Relaxed surfaces of GeCo8 (Pmmn)

Miller indices refer to the conventional cell with roughly a = 3.5 Å, b = 7.5 Å, c = 7.5 Å. A slab's termination, or an adsorbate's site, needn't be the most stable one. Unless it was free, the lattice is the bulk crystal's, which may come from another functional.

A (001) slab (16 Co and 2 Ge atoms, net moment 26.3 μB), relaxed in RPBE:
18
Lattice="3.5754 0 0 0 7.5826 0 0 0 20.3548" pbc="T T F"
Ge 0.894 1.896 7.004
Co 0.894 4.439 7.172
Co 0.894 6.935 7.172
Co 2.682 5.687 8.241
Co 2.682 0.63 8.296
Co 2.682 3.162 8.296
Co 0.894 1.896 9.61
Co 0.894 4.424 9.567
Co 0.894 6.95 9.567
Co 2.682 5.687 10.745
Co 2.682 0.633 10.788
Co 2.682 3.158 10.788
Co 0.894 1.896 12.114
Co 0.894 4.421 12.059
Co 0.894 6.953 12.059
Co 2.682 0.648 13.183
Co 2.682 3.143 13.183
Ge 2.682 5.687 13.351

A (001) slab with H added as an adsorbate (32 Co, 4 Ge and 1 H atoms, net moment 52.1 μB), relaxed in RPBE with the first 18 atoms held:
37
Lattice="7.1508 0 0 0 7.5826 0 0 0 20.3548" pbc="T T F"
Ge 0.894 1.896 5.754
Ge 4.469 1.896 5.754
Co 0.894 4.439 5.922
Co 4.469 4.439 5.922
Co 0.894 6.935 5.922
Co 4.469 6.935 5.922
Co 2.682 0.63 7.046
Co 6.257 0.63 7.046
Co 2.682 3.162 7.046
Co 6.257 3.162 7.046
Co 2.682 5.687 6.991
Co 6.257 5.687 6.991
Co 0.894 4.424 8.317
Co 4.469 4.424 8.317
Co 0.894 6.95 8.317
Co 4.469 6.95 8.317
Co 0.894 1.896 8.36
Co 4.469 1.896 8.36
Co 2.682 0.626 9.534
Co 6.257 0.631 9.544
Co 2.682 3.166 9.534
Co 6.257 3.161 9.544
Co 2.682 5.687 9.491
Co 6.257 5.687 9.496
Co 0.908 4.418 10.803
Co 4.456 4.418 10.803
Co 0.908 6.958 10.803
Co 4.455 6.957 10.803
Co 0.901 1.896 10.857
Co 4.463 1.896 10.856
Co 6.257 0.645 11.929
Co 6.257 3.148 11.928
Co 2.682 0.652 11.99
Co 2.683 3.141 11.99
Ge 2.682 5.687 12.103
Ge 6.257 5.688 12.08
H 2.686 1.896 13.107

A (001) slab with H added as an adsorbate (32 Co, 4 Ge and 1 H atoms, net moment 52 μB), relaxed in RPBE with the first 18 atoms held:
37
Lattice="7.1508 0 0 0 7.5826 0 0 0 20.3548" pbc="T T F"
Ge 0.894 1.896 5.754
Ge 4.469 1.896 5.754
Co 0.894 4.439 5.922
Co 4.469 4.439 5.922
Co 0.894 6.935 5.922
Co 4.469 6.935 5.922
Co 2.682 0.63 7.046
Co 6.257 0.63 7.046
Co 2.682 3.162 7.046
Co 6.257 3.162 7.046
Co 2.682 5.687 6.991
Co 6.257 5.687 6.991
Co 0.894 4.424 8.317
Co 4.469 4.424 8.317
Co 0.894 6.95 8.317
Co 4.469 6.95 8.317
Co 0.894 1.896 8.36
Co 4.469 1.896 8.36
Co 2.669 0.636 9.546
Co 6.262 0.63 9.538
Co 2.669 3.155 9.546
Co 6.262 3.161 9.538
Co 2.685 5.687 9.492
Co 6.256 5.687 9.489
Co 0.896 4.43 10.793
Co 4.471 4.413 10.8
Co 0.896 6.944 10.793
Co 4.471 6.961 10.8
Co 0.896 1.896 10.921
Co 4.475 1.896 10.859
Co 2.711 0.636 11.944
Co 2.711 3.155 11.944
Co 6.246 0.62 11.961
Co 6.246 3.172 11.961
Ge 2.701 5.687 12.087
Ge 6.238 5.687 12.081
H 0.123 1.896 12.541

A (001) slab with H added as an adsorbate (32 Co, 4 Ge and 1 H atoms, net moment 51.7 μB), relaxed in RPBE with the first 18 atoms held:
37
Lattice="7.1508 0 0 0 7.5826 0 0 0 20.3548" pbc="T T F"
Ge 0.894 1.896 5.754
Ge 4.469 1.896 5.754
Co 0.894 4.439 5.922
Co 4.469 4.439 5.922
Co 0.894 6.935 5.922
Co 4.469 6.935 5.922
Co 2.682 0.63 7.046
Co 6.257 0.63 7.046
Co 2.682 3.162 7.046
Co 6.257 3.162 7.046
Co 2.682 5.687 6.991
Co 6.257 5.687 6.991
Co 0.894 4.424 8.317
Co 4.469 4.424 8.317
Co 0.894 6.95 8.317
Co 4.469 6.95 8.317
Co 0.894 1.896 8.36
Co 4.469 1.896 8.36
Co 2.676 0.629 9.539
Co 6.263 0.629 9.539
Co 2.67 3.154 9.538
Co 6.268 3.154 9.538
Co 2.674 5.688 9.495
Co 6.264 5.688 9.495
Co 4.469 1.893 10.848
Co 0.894 4.415 10.812
Co 4.469 4.41 10.786
Co 0.894 6.949 10.848
Co 4.469 6.95 10.797
Co 0.894 1.911 10.913
Co 2.728 0.647 11.95
Co 6.211 0.647 11.95
Co 2.717 3.156 11.939
Co 6.222 3.156 11.939
H 0.894 0.658 12.138
Ge 2.712 5.678 12.083
Ge 6.226 5.678 12.083
